Relaxed structures from a DFT study of interstitial Pd in Ta2O5 (C2/c)

They can include metastable forms and reference structures, such as a clean host or a free molecule. Learned potentials proposed many of the starting structures, and made any amorphous part.

A periodic cell (O50PdTa20, charge +2), relaxed in r2SCAN:
71
Lattice="6.4114 -7.3006 0.0282 -7.7548 -2.4335 5.341 -5.068 -7.3006 -5.3974" pbc="T T T"
Ta -0.825 -13.453 -4.118
O -5.417 -6.794 -4.057
Ta -3.612 -10.954 -3.999
Ta -3.622 -6.225 -3.869
O -1.815 -14.975 -3.372
O -1.784 -10.083 -3.41
O -4.283 -9.462 -2.863
O 2.037 -11.837 -2.847
O -0.766 -12.409 -2.6
O -7.184 -10.033 -2.563
O -0.838 -7.543 -2.556
O -3.255 -11.813 -2.039
O 3.163 -9.417 -2.002
O -3.324 -6.929 -2.009
Ta -7.838 -8.545 -1.47
Ta -1.402 -10.938 -1.42
O -6.077 -7.815 -1.381
Ta -1.423 -6.027 -1.424
Ta -4.161 -13.35 -1.318
O 0.361 -10.187 -1.332
Ta -4.313 -8.548 -1.265
O 0.34 -5.344 -1.343
O -6.089 -12.694 -1.208
Ta 2.114 -10.886 -1.156
Ta 2.103 -6.087 -1.242
O -2.484 -14.282 -0.72
O -8.879 -11.821 -0.737
O -2.457 -9.407 -0.699
O 3.917 -7.01 -0.674
O -2.452 -4.504 -0.69
O -4.987 -10.047 -0.178
O -4.946 -5.166 -0.228
O 1.444 -2.718 -0.178
O -5.02 -14.811 -0.066
O 1.411 -7.586 -0.143
O -8.022 -14.438 -0.012
O -1.328 -11.938 0.102
O -7.871 -9.469 0.12
O -1.443 -7.025 0.128
O -1.424 -2.172 0.164
O -3.742 -12.418 0.622
O -10.404 -10.088 0.622
O -3.955 -7.673 0.654
O 2.414 -5.247 0.7
O -3.959 -2.781 0.666
Pd -6.102 -13.317 0.766
Ta -8.597 -10.935 1.224
Ta -2.093 -8.52 1.226
Ta -8.509 -6.098 1.246
O -0.342 -9.267 1.342
O -6.739 -6.858 1.264
Ta -2.072 -3.687 1.253
Ta -4.878 -10.915 1.446
Ta 1.416 -8.543 1.433
Ta -4.998 -6.136 1.351
O -0.322 -4.4 1.392
O -6.779 -11.593 1.463
O -3.123 -10.068 2.005
O -9.58 -7.623 1.975
O -3.132 -5.221 1.969
O -5.644 -9.457 2.511
O -5.65 -4.611 2.454
O 0.749 -7.03 2.551
O -2.083 -7.544 2.792
O -8.475 -5.138 2.808
O -4.652 -6.963 3.305
O -4.638 -2.099 3.344
Ta -2.879 -6.086 3.847
Ta -2.756 -10.945 3.959
O -0.998 -10.214 4.028
Ta -5.65 -3.659 4.019

A periodic cell (O50PdTa20, charge +2, atomic moments summing to 1.9 μB), relaxed in r2SCAN:
71
Lattice="6.4114 -7.3006 0.0282 -7.7548 -2.4335 5.341 -5.068 -7.3006 -5.3974" pbc="T T T"
Ta -0.808 -13.445 -4.101
O -5.41 -6.799 -4.066
Ta -3.618 -10.937 -3.988
Ta -3.605 -6.219 -3.924
O -1.799 -14.968 -3.382
O -1.778 -10.085 -3.383
O -4.291 -9.46 -2.866
O 2.092 -11.946 -2.763
O -0.77 -12.43 -2.562
O -7.179 -10.027 -2.565
O -0.803 -7.541 -2.544
O -3.272 -11.826 -2.04
O 3.127 -9.385 -1.981
O -3.286 -6.961 -2.018
Ta -7.837 -8.534 -1.472
Ta -4.182 -13.392 -1.377
O -6.069 -12.718 -1.37
Ta -1.428 -10.931 -1.427
O -6.075 -7.802 -1.376
Ta -1.43 -6.041 -1.424
O 0.347 -10.226 -1.327
Ta -4.304 -8.515 -1.28
O 0.334 -5.334 -1.322
Ta 2.12 -10.906 -1.179
Ta 2.099 -6.05 -1.205
O -2.468 -14.252 -0.73
O -8.855 -11.812 -0.739
O -2.457 -9.391 -0.705
O 3.956 -6.952 -0.668
O -2.454 -4.512 -0.683
O -4.923 -14.958 -0.188
O -4.974 -10.022 -0.182
O 1.451 -7.596 -0.16
O -4.976 -5.152 -0.179
O 1.456 -2.721 -0.176
O -7.913 -14.322 0.094
O -1.501 -11.908 0.133
O -7.887 -9.449 0.121
O -1.437 -7.018 0.142
O -1.433 -2.163 0.163
O -10.391 -10.133 0.637
Pd -6.084 -13.404 0.745
O -4.002 -12.52 0.685
O -3.955 -7.662 0.659
O 2.458 -5.223 0.701
O -3.948 -2.802 0.674
Ta -8.576 -10.936 1.234
Ta -2.088 -8.516 1.226
Ta -8.534 -6.11 1.243
O -0.336 -9.272 1.322
O -6.771 -6.835 1.296
Ta -2.07 -3.682 1.25
O -6.763 -11.552 1.436
Ta 1.431 -8.571 1.41
Ta -5.004 -6.136 1.372
O -0.316 -4.395 1.362
Ta -4.907 -10.824 1.466
O -3.12 -10.072 1.996
O -9.573 -7.645 1.962
O -3.133 -5.223 1.972
O -5.648 -9.385 2.514
O 0.758 -7.034 2.478
O -5.648 -4.616 2.479
O -2.109 -7.581 2.813
O -8.533 -5.137 2.798
O -4.631 -6.949 3.346
O -4.633 -2.091 3.335
Ta -2.85 -6.055 3.831
Ta -2.769 -10.934 3.961
O -1 -10.233 4.021
Ta -5.642 -3.649 4.034

A periodic cell (O50PdTa20, charge +4), relaxed in r2SCAN:
71
Lattice="6.4114 -7.3006 0.0282 -7.7548 -2.4335 5.341 -5.068 -7.3006 -5.3974" pbc="T T T"
Ta -0.797 -13.431 -4.096
O -5.401 -6.796 -4.066
Ta -3.613 -10.883 -4.013
Ta -3.591 -6.293 -3.889
O -1.791 -14.943 -3.392
O -1.77 -10.069 -3.394
O 2.051 -11.825 -2.935
O -4.274 -9.406 -2.909
O -0.774 -12.423 -2.554
O -7.175 -10.022 -2.602
O -0.791 -7.538 -2.591
O -3.278 -11.802 -2.089
O 3.114 -9.339 -1.999
O -3.306 -6.913 -2.027
Ta -4.112 -13.386 -1.457
Ta -7.812 -8.554 -1.502
Ta -1.402 -6.024 -1.461
Ta -1.422 -10.907 -1.447
O -6.073 -7.789 -1.384
O 0.353 -10.225 -1.321
Ta -4.312 -8.529 -1.275
O 0.346 -5.299 -1.323
O -6.06 -12.754 -1.245
Ta 2.136 -10.878 -1.216
Ta 2.092 -6.046 -1.171
O -8.853 -11.81 -0.767
O -2.506 -14.272 -0.746
O -2.453 -9.361 -0.727
O 3.99 -6.899 -0.684
O -2.452 -4.495 -0.732
O -4.961 -5.162 -0.269
O -4.976 -10.023 -0.206
O 1.47 -7.579 -0.172
O 1.456 -2.705 -0.223
O -5.01 -14.883 -0.15
O -1.629 -11.905 0.108
O -7.841 -9.473 0.099
O -1.421 -6.993 0.116
O -1.414 -2.142 0.139
O -7.763 -14.214 0.166
Pd -5.997 -13.396 0.642
O -10.365 -10.115 0.59
O -3.948 -7.645 0.642
O -3.944 -2.797 0.619
O -4.154 -12.553 0.685
O 2.525 -5.166 0.661
Ta -8.539 -10.949 1.193
Ta -2.058 -8.479 1.188
Ta -8.53 -6.117 1.235
Ta -2.038 -3.667 1.2
O -0.324 -9.274 1.288
O -6.774 -6.81 1.268
Ta -5.004 -6.109 1.303
O -6.722 -11.69 1.379
Ta 1.44 -8.591 1.398
O -0.297 -4.386 1.367
Ta -4.904 -10.72 1.501
O -9.585 -7.649 1.943
O -3.121 -10.05 1.97
O -3.103 -5.213 1.953
O 0.733 -7.017 2.418
O -5.624 -4.598 2.416
O -5.716 -9.34 2.485
O -2.084 -7.568 2.799
O -8.557 -5.118 2.77
O -4.613 -6.939 3.335
O -4.63 -2.073 3.3
Ta -2.907 -6.07 3.763
Ta -2.744 -10.901 3.944
O -0.98 -10.212 3.993
Ta -5.632 -3.654 3.986

A periodic cell (O50PdTa20), relaxed in r2SCAN:
71
Lattice="6.4114 -7.3006 0.0282 -7.7548 -2.4335 5.341 -5.068 -7.3006 -5.3974" pbc="T T T"
Ta -0.793 -13.402 -4.12
O -5.44 -6.81 -4.086
Ta -3.689 -10.956 -3.996
Ta -3.674 -6.074 -3.979
O -1.845 -14.916 -3.382
O -1.828 -10.112 -3.393
O -4.305 -9.469 -2.864
O 2.034 -11.884 -2.828
O -0.813 -12.437 -2.551
O -7.222 -9.945 -2.611
O -0.84 -7.561 -2.561
O -3.338 -11.811 -2.034
O 3.046 -9.349 -1.99
O -3.324 -6.937 -2.02
O -6.068 -7.754 -1.558
Ta -7.895 -8.416 -1.486
O -6.139 -12.609 -1.369
Ta -1.493 -10.937 -1.436
Ta -1.492 -6.045 -1.434
Ta -4.372 -13.341 -1.327
Ta 2.062 -10.905 -1.271
O 0.277 -10.218 -1.344
Ta -4.331 -8.473 -1.307
O 0.3 -5.367 -1.329
Ta 2.094 -6.046 -1.212
O -2.565 -14.199 -0.756
O -8.942 -11.869 -0.707
O -2.495 -9.388 -0.707
O 3.918 -6.936 -0.672
O -2.506 -4.497 -0.707
O -5.022 -14.848 -0.181
O -5.004 -5.13 -0.188
O 1.387 -2.682 -0.16
O -5.028 -9.959 -0.147
O -7.92 -9.682 -0.055
O 1.413 -7.563 -0.135
O -7.867 -14.319 0.134
O -1.498 -11.906 0.122
O -1.481 -7.016 0.129
O -1.476 -2.127 0.126
O -4.016 -12.499 0.648
O -3.965 -7.62 0.641
O -10.394 -10.059 0.657
O 2.428 -5.196 0.689
O -3.999 -2.764 0.661
Pd -6.977 -8.231 0.998
Ta -8.586 -11.032 1.245
Ta -2.154 -8.519 1.239
Ta -8.59 -6.109 1.184
Ta -2.138 -3.602 1.233
O -6.783 -11.667 1.344
O -0.382 -9.24 1.324
O -0.384 -4.368 1.323
Ta -4.996 -10.984 1.402
Ta 1.385 -8.533 1.434
Ta -4.872 -6.001 1.42
O -6.725 -6.376 1.667
O -3.185 -10.055 1.978
O -9.653 -7.62 1.982
O -3.117 -5.188 1.995
O -5.682 -9.443 2.531
O 0.683 -7.008 2.509
O -5.526 -4.437 2.508
O -2.148 -7.559 2.814
O -8.678 -5.121 2.781
O -4.638 -6.946 3.358
O -4.665 -2.008 3.367
Ta -2.801 -10.92 3.903
O -1.039 -10.208 4.001
Ta -2.82 -6.071 3.96
Ta -5.655 -3.581 4.101

A periodic cell (O50PdTa20, charge +1, atomic moments summing to 1 μB), relaxed in r2SCAN:
71
Lattice="6.4114 -7.3006 0.0282 -7.7548 -2.4335 5.341 -5.068 -7.3006 -5.3974" pbc="T T T"
Ta -0.812 -13.454 -4.123
O -5.412 -6.8 -4.066
Ta -3.614 -10.966 -3.99
Ta -3.626 -6.171 -3.908
O -1.801 -14.976 -3.383
O -1.783 -10.088 -3.403
O -4.289 -9.475 -2.861
O 2.089 -11.93 -2.741
O -0.76 -12.421 -2.596
O -7.18 -10.025 -2.563
O -0.853 -7.54 -2.54
O -3.256 -11.823 -2.036
O 3.157 -9.414 -1.995
O -3.309 -6.955 -2.012
Ta -7.847 -8.524 -1.467
O -6.073 -12.669 -1.391
Ta -1.414 -10.947 -1.426
O -6.073 -7.813 -1.38
Ta -1.436 -6.037 -1.414
Ta -4.219 -13.352 -1.31
O 0.353 -10.202 -1.343
Ta -4.305 -8.532 -1.279
Ta 2.111 -6.077 -1.251
O 0.336 -5.356 -1.344
Ta 2.113 -10.899 -1.164
O -2.461 -14.266 -0.727
O -8.87 -11.819 -0.735
O -2.454 -9.411 -0.701
O 3.93 -7.004 -0.674
O -2.45 -4.508 -0.675
O -4.974 -10.046 -0.181
O 1.426 -7.591 -0.151
O -4.959 -5.148 -0.173
O 1.451 -2.718 -0.166
O -4.97 -14.853 -0.119
O -7.985 -14.433 -0.007
O -1.344 -11.931 0.111
O -7.899 -9.446 0.117
O -1.445 -7.03 0.139
O -1.426 -2.171 0.158
O -3.778 -12.453 0.617
O -10.414 -10.091 0.628
O -3.954 -7.675 0.655
O 2.429 -5.245 0.702
O -3.95 -2.785 0.683
Pd -6.216 -13.275 0.821
Ta -8.621 -10.921 1.23
Ta -2.102 -8.539 1.231
Ta -8.512 -6.109 1.231
O -0.338 -9.268 1.336
O -6.741 -6.862 1.277
Ta -2.079 -3.681 1.259
Ta -4.9 -10.941 1.427
Ta 1.421 -8.54 1.427
Ta -4.994 -6.145 1.376
O -0.322 -4.396 1.357
O -6.801 -11.448 1.492
O -3.114 -10.088 1.996
O -9.568 -7.628 1.97
O -3.134 -5.222 1.972
O -5.599 -9.432 2.513
O 0.771 -7.039 2.545
O -5.655 -4.619 2.479
O -2.102 -7.568 2.796
O -8.487 -5.146 2.797
O -4.643 -6.952 3.323
O -4.635 -2.102 3.343
Ta -2.834 -6.062 3.848
Ta -2.766 -10.951 3.947
O -1.003 -10.224 4.02
Ta -5.649 -3.652 4.034

A periodic cell (O50PdTa20, charge +3, atomic moments summing to 0.9 μB), relaxed in r2SCAN:
71
Lattice="6.4114 -7.3006 0.0282 -7.7548 -2.4335 5.341 -5.068 -7.3006 -5.3974" pbc="T T T"
Ta -0.808 -13.432 -4.119
O -5.407 -6.789 -4.072
Ta -3.611 -10.91 -4.018
Ta -3.6 -6.259 -3.898
O -1.8 -14.953 -3.395
O -1.77 -10.067 -3.413
O 2.06 -11.842 -2.893
O -4.277 -9.426 -2.9
O -0.77 -12.411 -2.585
O -7.176 -10.021 -2.591
O -0.798 -7.532 -2.585
O -3.267 -11.799 -2.073
O 3.137 -9.368 -2.009
O -3.303 -6.92 -2.031
Ta -7.823 -8.538 -1.5
Ta -1.411 -6.017 -1.459
Ta -4.135 -13.363 -1.409
Ta -1.41 -10.909 -1.45
O -6.073 -7.79 -1.396
O -6.068 -12.728 -1.25
O 0.362 -10.202 -1.341
Ta -4.308 -8.525 -1.288
O 0.345 -5.31 -1.347
Ta 2.132 -10.877 -1.2
Ta 2.098 -6.053 -1.213
O -8.856 -11.803 -0.765
O -2.493 -14.265 -0.745
O -2.454 -9.372 -0.728
O 3.959 -6.941 -0.692
O -2.45 -4.494 -0.725
O -4.958 -5.154 -0.254
O -4.982 -10.019 -0.208
O 1.447 -7.58 -0.176
O 1.458 -2.707 -0.214
O -5.006 -14.865 -0.133
O -7.913 -14.314 0.069
O -1.492 -11.905 0.098
O -7.854 -9.46 0.098
O -1.425 -6.996 0.11
O -1.42 -2.151 0.143
O -10.375 -10.104 0.599
O -3.949 -7.649 0.635
O -3.947 -2.786 0.633
Pd -6.039 -13.381 0.69
O -3.966 -12.481 0.653
O 2.461 -5.206 0.672
Ta -8.55 -10.936 1.198
Ta -2.069 -8.483 1.192
Ta -8.528 -6.093 1.228
Ta -2.057 -3.674 1.22
O -0.33 -9.262 1.299
O -6.763 -6.818 1.256
Ta -5.002 -6.115 1.317
O -6.736 -11.649 1.402
Ta 1.434 -8.562 1.398
O -0.308 -4.384 1.364
Ta -4.876 -10.785 1.463
O -9.579 -7.632 1.943
O -3.12 -5.211 1.946
O -3.115 -10.046 1.975
O -5.636 -4.598 2.428
O -5.681 -9.387 2.486
O 0.746 -7.019 2.465
O -2.084 -7.552 2.785
O -8.521 -5.117 2.778
O -4.628 -6.944 3.312
O -4.63 -2.078 3.309
Ta -2.889 -6.07 3.799
Ta -2.747 -10.914 3.947
O -0.985 -10.209 4.004
Ta -5.634 -3.648 3.993

A periodic cell (O120PdTa48, charge +2, atomic moments summing to 1.9 μB), relaxed in r2SCAN:
169
Lattice="-12.8228 0 -0.0563 -3.7247 7.3006 -10.7666 -3.7247 -7.3006 -10.7666" pbc="T T T"
O -17.812 -0.401 -20.89
O -7.782 0.508 -20.2
O -10.579 -0.365 -19.535
O -13.081 0.266 -19.022
O -15.974 -0.265 -18.753
O -12.077 -2.085 -18.17
O -18.472 0.331 -18.204
Ta -10.232 -1.215 -17.576
Ta -16.616 1.244 -17.623
O -8.458 -0.492 -17.498
Ta -13.073 1.238 -17.457
O -14.852 1.95 -17.543
Ta -6.692 -1.215 -17.396
O -17.669 -2.085 -16.877
O -11.25 0.341 -16.862
O -17.645 2.777 -16.876
O -7.374 -2.715 -16.308
O -13.77 -0.263 -16.349
O -7.345 2.167 -16.279
O -16.631 0.276 -16.053
O -10.238 -2.163 -16.002
O -10.229 2.697 -16.037
O -12.759 -2.772 -15.484
O -6.336 -0.347 -15.465
O -12.736 2.08 -15.506
Ta -10.931 -3.662 -14.896
Ta -17.312 -1.209 -14.949
Ta -10.902 1.196 -14.915
Ta -17.291 3.615 -14.92
O -9.157 -4.385 -14.812
O -15.544 -1.934 -14.834
Ta -13.772 -1.205 -14.778
O -9.129 0.483 -14.816
O -15.523 2.909 -14.848
Ta -13.748 3.624 -14.781
Ta -7.4 -3.671 -14.735
Ta -7.358 1.195 -14.713
O -5.525 -2.776 -14.153
O -11.926 -0.346 -14.169
O -11.915 4.518 -14.188
O -5.505 2.085 -14.142
O -14.44 -4.602 -13.7
O -14.432 5.128 -13.671
O -8.031 -2.162 -13.62
O -14.43 0.28 -13.645
O -8.017 2.703 -13.609
O -17.32 -5.143 -13.369
O -17.324 -0.269 -13.365
O -17.309 4.591 -13.359
O -10.926 -2.699 -13.324
O -10.901 2.167 -13.349
O -7.021 -4.519 -12.784
O -13.423 -2.081 -12.824
O -7.008 0.348 -12.777
O -13.408 2.789 -12.82
O -6.999 5.219 -12.782
Ta -5.235 -3.611 -12.298
Ta -11.571 -6.106 -12.243
Ta -14.322 -3.661 -12.16
Ta -11.568 -1.172 -12.223
Ta -5.161 1.25 -12.197
O -16.208 1.95 -12.164
Ta -11.56 3.68 -12.248
Ta -5.158 6.097 -12.196
O -9.808 -5.368 -12.132
O -16.209 -2.984 -12.149
O -9.802 -0.482 -12.124
Ta -14.425 1.264 -12.085
O -9.791 4.387 -12.145
Ta -14.431 6.072 -12.102
Ta -8.041 -6.087 -12.029
Ta -8.028 -1.19 -12.049
Ta -8.015 3.675 -12.046
O -12.603 -4.518 -11.514
O -6.177 -2.07 -11.468
O -12.596 0.36 -11.488
O -6.179 2.789 -11.46
O -12.586 5.212 -11.497
O -15.061 -5.215 -10.96
O -15.102 -0.253 -10.964
O -15.1 4.586 -10.965
O -8.684 -2.702 -10.938
O -8.696 2.179 -10.926
O -8.695 7.017 -10.926
O -11.594 -7.043 -10.659
O -11.638 -2.163 -10.66
O -11.567 2.723 -10.662
O -5.227 -4.587 -10.646
O -5.183 0.298 -10.621
O -5.167 5.146 -10.62
O -7.681 -5.227 -10.095
O -14.139 -2.777 -10.098
O -7.701 -0.331 -10.094
O -14.085 2.097 -10.125
O -7.673 4.522 -10.095
Pd -16.226 -3.66 -10.024
Ta -12.228 1.247 -9.553
Ta -5.872 -6.148 -9.505
O -10.474 -4.369 -9.454
Ta -12.243 -3.668 -9.521
Ta -5.916 -1.164 -9.497
Ta -5.835 3.636 -9.509
Ta -12.226 6.035 -9.539
Ta -8.694 -3.666 -9.365
O -10.474 0.502 -9.449
O -4.059 2.932 -9.415
Ta -15.107 3.637 -9.387
O -10.462 5.327 -9.446
Ta -8.698 6.046 -9.353
Ta -15.066 -6.235 -9.342
O -4.089 -1.789 -9.315
Ta -15.052 -1.075 -9.33
Ta -8.71 1.238 -9.346
O -13.279 -5.219 -8.809
O -6.848 -2.772 -8.786
O -13.255 -0.321 -8.792
O -6.864 2.102 -8.766
O -13.263 4.52 -8.8
O -9.36 -2.161 -8.263
O -2.961 0.362 -8.208
O -9.383 2.726 -8.241
O -2.951 5.149 -8.217
O -2.954 -4.654 -8.142
O -5.831 -5.13 -7.969
O -12.255 -2.698 -7.964
O -12.249 2.18 -7.968
O -5.871 -0.236 -7.919
O -5.84 4.596 -7.934
O -8.336 -4.518 -7.424
O -14.764 -2.074 -7.426
O -8.361 0.363 -7.405
O -14.766 2.801 -7.422
Ta -6.502 -3.636 -6.834
Ta -12.915 -1.196 -6.824
O -11.14 -0.495 -6.76
Ta -6.529 1.266 -6.806
Ta -12.924 3.674 -6.845
O -4.717 -2.932 -6.744
Ta -9.364 -1.2 -6.691
O -4.745 1.968 -6.709
Ta -9.382 3.684 -6.664
O -11.153 4.393 -6.75
Ta -2.943 -3.604 -6.563
Ta -2.973 1.285 -6.597
O -7.515 -2.085 -6.104
O -13.938 0.353 -6.111
O -7.544 2.8 -6.078
O -10.025 -2.713 -5.581
O -10.037 2.154 -5.57
O -3.62 -0.26 -5.526
O -12.914 -2.166 -5.268
O -12.927 2.704 -5.279
O -6.52 0.281 -5.25
O -2.6 -2.78 -4.687
O -9.015 -0.368 -4.74
O -2.617 2.097 -4.683
Ta -7.162 -1.249 -4.163
Ta -13.577 1.189 -4.173
O -5.39 -1.948 -4.063
O -11.81 0.476 -4.085
Ta -10.023 1.155 -4.025
Ta -3.622 -1.22 -3.95
O -1.782 -0.345 -3.377
O -8.213 2.079 -3.408
O -4.304 0.272 -2.847
O -7.179 -0.285 -2.581
O -9.7 0.338 -2.051
O -12.477 -0.503 -1.4
O -2.459 0.351 -0.696

A periodic cell (O120PdTa48, charge +4), relaxed in r2SCAN:
169
Lattice="-12.8228 0 -0.0563 -3.7247 7.3006 -10.7666 -3.7247 -7.3006 -10.7666" pbc="T T T"
O -17.835 -0.372 -20.912
O -7.786 0.499 -20.179
Ta -18.798 1 -20.039
O -10.573 -0.357 -19.524
O -13.079 0.271 -19.031
O -16.023 -0.254 -18.76
O -12.084 -2.087 -18.167
O -18.53 0.38 -18.188
Ta -10.233 -1.229 -17.561
Ta -16.598 1.269 -17.623
O -8.468 -0.495 -17.482
Ta -13.061 1.233 -17.462
O -14.846 1.964 -17.548
Ta -6.714 -1.241 -17.37
O -17.684 -2.08 -16.871
O -11.26 0.334 -16.856
O -17.662 2.788 -16.905
O -13.79 -0.265 -16.367
O -7.401 -2.733 -16.304
O -7.338 2.156 -16.329
O -16.632 0.288 -16.055
O -10.242 -2.169 -15.981
O -10.234 2.696 -16.027
O -12.77 -2.773 -15.484
O -6.344 -0.351 -15.463
O -12.739 2.07 -15.505
Ta -17.308 -1.185 -14.957
Ta -10.962 -3.658 -14.886
Ta -10.903 1.195 -14.909
O -15.532 2.903 -14.857
Ta -17.294 3.613 -14.917
O -9.179 -4.396 -14.793
O -15.556 -1.941 -14.809
Ta -13.791 -1.192 -14.79
O -9.128 0.488 -14.811
Ta -13.753 3.614 -14.791
Ta -7.443 -3.674 -14.724
Ta -7.361 1.209 -14.73
O -11.934 -0.358 -14.152
O -11.921 4.512 -14.19
O -5.507 -2.776 -14.121
O -5.511 2.083 -14.149
O -14.487 -4.603 -13.723
O -14.434 0.29 -13.654
O -14.445 5.127 -13.694
O -8.032 -2.165 -13.616
O -8.013 2.715 -13.628
O -17.315 -5.14 -13.353
O -17.33 -0.269 -13.363
O -17.321 4.596 -13.364
O -10.955 -2.712 -13.303
O -10.91 2.159 -13.34
O -13.455 -2.083 -12.842
O -7.019 0.349 -12.781
O -13.416 2.796 -12.821
O -7.004 5.227 -12.777
O -7.018 -4.516 -12.747
Ta -11.568 -6.148 -12.263
Ta -5.305 -3.634 -12.336
Ta -11.562 3.689 -12.259
Ta -14.269 -3.675 -12.207
Ta -11.586 -1.162 -12.225
Ta -5.164 1.245 -12.193
O -16.218 1.952 -12.169
Ta -5.158 6.103 -12.19
O -9.82 -5.373 -12.111
O -9.82 -0.502 -12.095
Ta -14.432 1.273 -12.091
O -9.793 4.385 -12.145
Ta -14.446 6.057 -12.121
Ta -8.066 -6.121 -11.992
O -16.216 -3.022 -11.996
Ta -8.026 -1.183 -12.048
Ta -8.016 3.669 -12.048
O -12.655 -4.543 -11.506
O -6.191 -2.085 -11.471
O -12.604 0.368 -11.491
O -6.184 2.781 -11.456
O -12.596 5.22 -11.495
O -15.109 -0.24 -10.958
O -15.109 4.591 -10.969
O -15.165 -5.146 -10.898
O -8.694 -2.706 -10.941
O -8.695 2.166 -10.935
O -8.689 7.006 -10.91
O -11.607 -7.044 -10.656
O -11.78 -2.183 -10.664
O -11.567 2.739 -10.658
O -5.151 0.265 -10.621
O -5.18 5.15 -10.615
O -5.092 -4.492 -10.546
O -7.629 -5.201 -10.103
Pd -16.155 -3.658 -10.102
O -14.316 -2.814 -10.075
O -7.684 -0.348 -10.089
O -14.094 2.102 -10.123
O -7.681 4.516 -10.09
Ta -12.22 1.274 -9.566
Ta -5.88 -6.154 -9.487
Ta -12.238 -3.695 -9.508
Ta -5.917 -1.17 -9.506
Ta -5.836 3.635 -9.506
Ta -12.228 6.03 -9.541
O -10.482 -4.366 -9.444
Ta -8.684 -3.646 -9.364
O -4.067 -1.938 -9.355
O -10.479 0.498 -9.45
O -4.064 2.936 -9.41
Ta -15.114 3.641 -9.388
O -10.47 5.327 -9.43
Ta -15.072 -0.977 -9.288
Ta -8.715 1.241 -9.345
Ta -8.701 6.021 -9.322
O -13.308 -5.224 -8.804
O -6.856 -2.773 -8.783
O -13.279 -0.321 -8.801
O -6.866 2.091 -8.766
O -13.273 4.526 -8.8
O -3.021 -4.53 -8.285
O -9.372 -2.159 -8.277
O -3.054 0.378 -8.205
O -9.385 2.722 -8.244
O -2.946 5.169 -8.215
O -12.292 -2.7 -7.974
O -12.264 2.176 -7.963
O -5.833 -5.14 -7.95
O -5.843 -0.251 -7.931
O -5.85 4.593 -7.925
O -8.337 -4.517 -7.426
O -14.789 -2.048 -7.421
O -8.355 0.348 -7.41
O -14.781 2.799 -7.418
Ta -6.506 -3.646 -6.83
Ta -12.93 -1.193 -6.816
O -11.149 -0.501 -6.764
Ta -6.546 1.259 -6.812
Ta -12.936 3.67 -6.841
O -4.722 -2.925 -6.736
Ta -9.377 -1.208 -6.695
O -4.763 1.977 -6.688
Ta -9.398 3.671 -6.655
O -11.164 4.388 -6.744
Ta -2.953 -3.577 -6.554
Ta -2.998 1.315 -6.557
O -7.52 -2.091 -6.102
O -13.952 0.357 -6.108
O -7.552 2.79 -6.072
O -10.026 -2.725 -5.594
O -10.046 2.14 -5.574
O -3.629 -0.252 -5.52
O -12.924 -2.168 -5.267
O -6.529 0.271 -5.253
O -12.945 2.707 -5.267
O -2.617 -2.774 -4.712
O -9.023 -0.378 -4.746
O -2.637 2.105 -4.666
Ta -7.154 -1.27 -4.185
Ta -13.572 1.186 -4.171
O -5.389 -1.95 -4.058
O -11.819 0.463 -4.087
Ta -10.026 1.131 -4.034
Ta -3.625 -1.203 -3.937
O -1.791 -0.337 -3.371
O -8.241 2.076 -3.398
O -4.31 0.285 -2.837
O -7.185 -0.3 -2.586
O -9.719 0.341 -2.055
O -12.482 -0.497 -1.401
O -2.435 0.389 -0.681
